Relaxed structures from a DFT study of atomic H adsorbed on amorphous SiO2 with 2.1 OSiMe3 and 2.1 OH per nm²

They can include metastable forms and reference structures, such as a clean host or a free molecule. Learned potentials proposed many of the starting structures, and made any amorphous part.

A slab (C9H37O60Si32, net moment 1 μB), relaxed in r2SCAN+rVV10 with the first 34 atoms held:
138
Lattice="12.0481 0 0 -0.1842 12.0409 0 0 0 31" pbc="T T F"
H 6.495 8.504 5
H 1.397 2.37 5.221
H 5.891 4.253 5.189
H 11.44 11.547 5.236
O 0.269 11.591 5.618
O 0.771 2.226 5.933
O 8.161 3.645 6.092
H 10.633 4.226 6.212
Si 6.606 3.958 6.436
Si 6.571 8.685 6.449
Si 0.771 0.764 6.654
O 7.192 10.182 6.744
H 2.94 4.14 6.884
Si 9.444 3.98 7.027
O 5.941 2.668 7.147
O 7.549 7.546 7.092
O 5.076 8.57 7.086
O 2.237 0.405 7.21
O 6.488 5.182 7.481
O 9.145 0.083 7.704
O 11.695 0.874 7.784
O 9.067 5.368 7.81
O 3.884 10.753 7.875
O 9.703 2.679 7.951
Si 7.654 6.183 7.968
Si 7.948 10.878 8
Si 3.326 0.06 8.346
Si 10.2 1.178 8.301
Si 4.285 9.267 8.312
O 8.806 9.659 8.647
O 2.967 8.441 8.835
O 6.863 11.426 9.101
O 5.329 9.28 9.562
O 2.308 11.819 9.685
Si 3.016 4.297 8.331
O 3.027 5.893 8.453
O 4.473 1.161 8.66
Si 5.365 2.512 8.666
O 4.384 3.742 8.991
O 1.805 3.606 9.161
O 7.318 6.439 9.529
Si 2.856 7.017 9.569
O 6.538 2.611 9.798
O 10.338 1.094 9.907
Si 9.203 9.471 10.21
O 1.413 6.779 10.27
O 10.683 10.02 10.467
O 11.738 3.256 10.566
O 4.141 7.024 10.575
Si 1.306 3.319 10.68
O 9.01 7.963 10.722
Si 7.102 11.477 10.701
O 9.043 3.163 10.793
Si 10.458 2.35 10.938
Si 4.966 8.396 10.911
Si 7.606 2.429 11.006
Si 7.666 7.079 10.966
Si 2.011 0.296 11.138
O 7.939 0.849 11.078
O 8.178 10.352 11.103
O 1.981 1.929 11.219
O 0.319 11.836 11.363
O 6.41 7.988 11.506
O 1.696 4.58 11.653
Si 1.167 6.127 11.742
O 5.848 11.267 11.699
O 3.956 9.254 11.836
Si 11.409 10.619 11.78
O 7.962 6.006 12.121
O 11.7 6.163 12.319
O 0.242 9.377 12.319
O 2.758 11.626 12.266
O 10.722 1.825 12.435
O 7.094 2.769 12.508
O 1.941 7.197 12.708
O 10.308 11.246 12.82
Si 3.357 10.271 12.944
Si 1.142 8.487 13.336
H 7.96 10.247 13.329
Si 5.948 11.221 13.345
Si 10.286 0.696 13.501
Si 8.313 6.232 13.708
Si 7.334 1.843 13.84
H 4.255 3.342 13.77
O 9.719 7.05 13.796
O 7.14 10.234 13.838
O 6.213 0.688 13.883
O 8.748 1.05 13.891
H 5.227 4.817 13.874
Si 11.249 6.561 13.857
O 2.266 9.51 13.875
O 4.564 10.656 13.933
H 4.478 7.355 14.028
H 6.989 7.992 14.227
O 8.604 4.842 14.436
O 0.095 7.843 14.382
C 4.639 4.103 14.457
O 7.144 7.067 14.456
H 7.951 4.187 14.73
O 11.186 0.746 14.822
O 11.543 5.325 14.818
H 3.782 4.649 14.86
O 7.087 2.78 15.13
H 10.53 9.672 15.221
H 0.469 2.628 15.706
Si 5.656 3.362 15.828
H 1.882 3.677 15.807
H 9.068 10.512 15.76
H 1.276 10.948 15.769
H 4.477 1.188 15.926
C 10.116 10.312 16.003
Si 11.081 11.888 16.23
C 0.938 3.421 16.293
Si 11.876 4.909 16.387
H 6.656 5.505 16.545
H 1.581 0.445 16.627
C 0.829 11.555 16.56
C 4.786 1.943 16.652
H 9.728 3.741 16.743
H 1.635 6.579 16.703
H 10.125 9.734 16.933
C 6.202 4.648 17.047
H 3.891 2.299 17.169
C 10.267 4.546 17.245
H 9.621 5.428 17.231
C 0.706 6.327 17.22
H 0.088 7.227 17.238
H 9.465 1.126 17.337
H 1.169 3.025 17.285
H 5.428 1.458 17.392
H 0.96 11.015 17.501
C 10.493 0.855 17.59
H 5.346 5.016 17.618
H 11.045 1.777 17.777
H 6.927 4.24 17.755
H 10.424 4.258 18.288
H 0.956 6.071 18.253
H 10.467 0.283 18.522

A slab (C9H37O60Si32, net moment 1 μB), relaxed in r2SCAN+rVV10 with the first 34 atoms held:
138
Lattice="12.0481 0 0 -0.1842 12.0409 0 0 0 31" pbc="T T F"
H 6.495 8.504 5
H 1.397 2.37 5.221
H 5.891 4.253 5.189
H 11.44 11.547 5.236
O 0.269 11.591 5.618
O 0.771 2.226 5.933
O 8.161 3.645 6.092
H 10.633 4.226 6.212
Si 6.606 3.958 6.436
Si 6.571 8.685 6.449
Si 0.771 0.764 6.654
O 7.192 10.182 6.744
H 2.94 4.14 6.884
Si 9.444 3.98 7.027
O 5.941 2.668 7.147
O 7.549 7.546 7.092
O 5.076 8.57 7.086
O 2.237 0.405 7.21
O 6.488 5.182 7.481
O 9.145 0.083 7.704
O 11.695 0.874 7.784
O 9.067 5.368 7.81
O 3.884 10.753 7.875
O 9.703 2.679 7.951
Si 7.654 6.183 7.968
Si 7.948 10.878 8
Si 3.326 0.06 8.346
Si 10.2 1.178 8.301
Si 4.285 9.267 8.312
O 8.806 9.659 8.647
O 2.967 8.441 8.835
O 6.863 11.426 9.101
O 5.329 9.28 9.562
O 2.308 11.819 9.685
Si 3.012 4.292 8.329
O 3.015 5.889 8.451
O 4.473 1.162 8.66
Si 5.364 2.514 8.667
O 4.381 3.743 8.99
O 1.802 3.59 9.152
O 7.322 6.431 9.532
Si 2.856 7.017 9.564
O 6.529 2.619 9.806
O 10.332 1.089 9.906
Si 9.202 9.469 10.212
O 1.409 6.794 10.259
O 10.685 10.007 10.482
O 11.728 3.255 10.556
O 4.143 7.018 10.565
Si 1.296 3.311 10.67
O 9.004 7.962 10.722
Si 7.1 11.475 10.701
O 9.036 3.163 10.793
Si 10.449 2.349 10.931
Si 4.964 8.392 10.908
Si 7.598 2.432 11.012
Si 7.663 7.075 10.971
Si 2.009 0.285 11.142
O 7.925 0.852 11.077
O 8.183 10.359 11.103
O 1.963 1.92 11.22
O 0.324 11.808 11.372
O 6.408 7.988 11.5
O 1.682 4.584 11.63
Si 1.156 6.134 11.723
O 5.846 11.257 11.698
O 3.952 9.236 11.842
Si 11.413 10.594 11.799
O 7.956 6.016 12.14
O 11.687 6.187 12.289
O 0.228 9.346 12.349
O 2.759 11.612 12.268
O 10.719 1.819 12.424
O 7.1 2.77 12.522
O 1.944 7.176 12.707
O 10.324 11.233 12.845
Si 3.352 10.255 12.948
Si 5.942 11.216 13.344
Si 1.144 8.458 13.355
H 7.976 10.289 13.351
Si 10.287 0.692 13.494
Si 8.28 6.296 13.729
Si 7.336 1.822 13.84
Si 11.237 6.538 13.841
O 9.721 7.054 13.805
O 7.143 10.238 13.839
O 6.197 0.685 13.878
O 8.735 1.002 13.857
O 2.265 9.491 13.883
O 4.564 10.639 13.933
H 2.115 3.87 14.135
H 0.903 2.574 14.165
H 7.029 8.141 14.159
H 4.555 4.104 14.381
O 7.138 7.215 14.412
O 0.118 7.781 14.406
O 8.503 4.939 14.536
H 7.873 4.221 14.688
O 11.491 5.247 14.742
O 11.182 0.806 14.812
C 1.482 3.258 14.786
O 7.152 2.74 15.146
H 5.498 5.394 15.143
C 4.922 4.485 15.338
H 2.134 2.664 15.43
H 11.002 9.861 15.716
H 4.406 1.298 15.811
Si 0.36 4.362 15.789
H 9.329 10.415 15.827
H 4.051 4.769 15.934
Si 5.938 3.205 16.219
H 1.976 6.17 16.251
C 10.319 10.494 16.288
Si 11.078 0.221 16.371
H 1.291 11.901 16.465
C 4.931 1.711 16.674
H 8.85 1.163 16.869
C 1.334 5.536 16.872
H 9.745 5.85 16.933
H 8.749 7.317 16.873
H 10.517 7.452 16.893
C 0.734 0.352 17.101
H 5.556 0.918 17.093
H 1.028 1.397 17.219
H 10.127 2.325 17.241
C 9.851 1.269 17.296
C 9.667 6.883 17.267
H 10.238 10.066 17.291
H 4.186 1.976 17.429
H 7.465 4.753 17.365
H 0.675 6.186 17.448
H 1.968 4.986 17.571
C 6.832 3.92 17.678
H 0.589 11.921 18.086
H 7.468 3.175 18.161
H 9.799 0.984 18.35
H 6.127 4.298 18.423
H 9.656 6.919 18.356

A slab (C9H37O60Si32, net moment 1 μB), relaxed in r2SCAN+rVV10 with the first 34 atoms held:
138
Lattice="12.0481 0 0 -0.1842 12.0409 0 0 0 31" pbc="T T F"
H 6.5 8.5 5
H 1.4 2.37 5.22
H 5.89 4.25 5.19
H 11.44 11.55 5.24
O 0.27 11.59 5.62
O 0.77 2.23 5.93
O 8.16 3.64 6.09
H 10.63 4.23 6.21
Si 6.61 3.96 6.44
Si 6.57 8.68 6.45
Si 0.77 0.76 6.65
O 7.19 10.18 6.74
H 2.94 4.14 6.88
Si 9.44 3.98 7.03
O 7.55 7.55 7.09
O 5.08 8.57 7.09
O 2.24 0.4 7.21
O 5.94 2.67 7.15
O 6.49 5.18 7.48
O 9.14 0.08 7.7
O 11.7 0.87 7.78
O 9.07 5.37 7.81
O 3.88 10.75 7.88
O 9.7 2.68 7.95
Si 7.65 6.18 7.97
Si 7.95 10.88 8
Si 10.2 1.18 8.3
Si 4.28 9.27 8.31
Si 3.33 0.06 8.35
O 8.81 9.66 8.65
O 2.97 8.44 8.84
O 6.86 11.43 9.1
O 5.33 9.28 9.56
O 2.31 11.82 9.68
Si 3.015 4.296 8.328
O 3.028 5.893 8.451
O 4.479 1.159 8.664
Si 5.366 2.513 8.668
O 4.382 3.741 8.992
O 1.804 3.607 9.158
O 7.315 6.437 9.53
Si 2.859 7.015 9.571
O 6.538 2.615 9.8
O 10.339 1.095 9.905
Si 9.202 9.471 10.213
O 1.415 6.776 10.271
O 10.682 10.018 10.472
O 11.739 3.256 10.565
O 4.144 7.022 10.575
Si 1.307 3.318 10.677
O 9.008 7.963 10.722
Si 7.101 11.478 10.699
O 9.045 3.164 10.792
Si 10.459 2.351 10.937
Si 4.966 8.397 10.908
Si 7.608 2.43 11.006
Si 7.664 7.079 10.967
Si 2.012 0.294 11.134
O 7.939 0.849 11.078
O 8.176 10.353 11.104
O 1.983 1.927 11.215
O 0.32 11.834 11.359
O 6.41 7.989 11.505
O 1.699 4.577 11.652
Si 1.169 6.124 11.743
O 5.847 11.269 11.698
O 3.956 9.253 11.835
Si 11.41 10.618 11.783
O 7.96 6.006 12.121
O 11.704 6.158 12.323
O 0.243 9.377 12.323
O 2.758 11.624 12.262
O 10.723 1.825 12.434
O 7.097 2.77 12.508
O 1.943 7.195 12.709
O 10.311 11.248 12.823
Si 3.358 10.27 12.942
Si 1.144 8.485 13.337
H 7.959 10.245 13.323
Si 5.948 11.221 13.343
Si 10.288 0.699 13.503
H 4.259 3.323 13.741
Si 8.312 6.235 13.707
Si 7.336 1.844 13.841
H 5.221 4.804 13.845
O 9.72 7.05 13.793
O 7.14 10.234 13.835
O 6.215 0.689 13.882
O 8.75 1.054 13.894
Si 11.249 6.559 13.859
O 2.269 9.509 13.875
O 4.564 10.658 13.931
H 4.48 7.352 14.029
H 6.992 7.999 14.224
C 4.632 4.089 14.427
O 8.6 4.845 14.438
O 0.098 7.84 14.383
O 7.145 7.074 14.454
H 7.945 4.192 14.732
O 11.189 0.752 14.824
H 3.767 4.631 14.819
O 11.536 5.325 14.825
O 7.082 2.783 15.13
H 10.542 9.674 15.218
H 0.487 2.644 15.729
Si 5.641 3.361 15.811
H 9.08 10.511 15.757
H 1.287 10.963 15.758
H 4.471 1.183 15.912
H 1.881 3.715 15.855
C 10.128 10.312 16.001
Si 11.089 11.891 16.229
C 0.933 3.443 16.325
Si 11.847 4.914 16.4
H 6.625 5.514 16.526
H 1.587 0.455 16.627
C 4.771 1.943 16.636
C 0.84 11.563 16.554
H 9.711 3.712 16.724
H 1.573 6.612 16.75
H 10.138 9.735 16.93
C 6.169 4.657 17.028
H 3.87 2.298 17.144
C 10.23 4.525 17.233
H 9.572 5.397 17.21
C 0.638 6.346 17.248
H 9.472 1.117 17.348
H 1.153 3.049 17.321
H 0.005 7.236 17.253
H 5.409 1.466 17.384
H 0.974 11.017 17.491
C 10.502 0.85 17.596
H 5.305 5.025 17.588
H 6.888 4.256 17.745
H 11.05 1.774 17.784
H 10.378 4.24 18.278
H 0.87 6.095 18.287
H 10.483 0.275 18.525
